Relaxed point defects in Cu2GaAlSe4 (I-4)

Each is one defect in a periodic cell, named by the atoms that it adds and removes. Nearby atoms may have rearranged, and its site needn't be the most stable one. Unless it was free, the lattice is the bulk crystal's, which may come from another functional.

One Cu vacancy (Al8Cu15Ga8Se32), relaxed in r2SCAN:
63
Lattice="-11.2052 0 0 0 -11.2052 0 16.8079 16.8079 11.0681" pbc="T T T"
Ga -8.424 -8.362 0.042
Ga -2.782 -8.446 0.042
Cu -5.599 -5.602 0
Cu 0.041 -5.645 0.043
Ga -8.41 -2.797 0.005
Ga -2.795 -2.805 0.005
Cu -5.606 0 0
Cu -0.041 0.043 0.043
Se -4.206 -6.989 1.395
Se -6.997 -4.206 1.392
Se -1.395 -4.223 1.394
Se -4.208 -1.397 1.392
Se 1.395 -1.38 1.394
Se -6.999 1.387 1.395
Se 1.366 -7.055 1.462
Se -1.366 1.453 1.462
Al 2.777 -5.623 2.729
Al -2.777 0.02 2.729
Al -2.781 -5.627 2.805
Cu -5.603 -2.801 2.767
Cu 0 -2.801 2.765
Al 2.781 0.025 2.805
Cu -5.603 2.801 2.769
Se -4.198 -4.195 4.142
Se 1.415 -4.198 4.139
Se -1.415 -1.404 4.139
Se 4.198 -1.407 4.142
Se -4.181 1.406 4.141
Se 1.349 1.436 4.072
Se -1.349 4.167 4.072
Se 4.181 4.196 4.141
Cu 8.404 -2.798 5.534
Ga 0.042 0.02 5.492
Ga 5.606 0.007 5.529
Cu -2.759 2.843 5.491
Cu 2.759 2.76 5.491
Ga -0.042 5.583 5.492
Ga 5.599 5.596 5.529
Cu 2.802 8.4 5.534
Se 4.189 1.416 6.92
Se 9.805 1.405 6.907
Se 1.4 4.197 6.907
Se 7.016 4.187 6.92
Se 4.2 7.011 6.934
Se 9.798 7.012 6.926
Se 1.407 9.796 6.926
Se 7.006 9.797 6.934
Al 5.603 2.801 8.301
Al 11.205 2.801 8.281
Cu 2.794 5.594 8.298
Cu 8.395 5.61 8.305
Al 5.603 8.404 8.321
Al 11.205 8.404 8.301
Cu 2.81 11.197 8.305
Cu 8.412 11.214 8.298
Se 4.217 4.215 9.682
Se 9.812 4.204 9.669
Se 6.999 7.004 9.695
Se 12.597 6.997 9.676
Se 4.207 9.804 9.695
Se 9.814 9.811 9.676
Se 6.988 12.593 9.682
Se 12.599 12.604 9.669
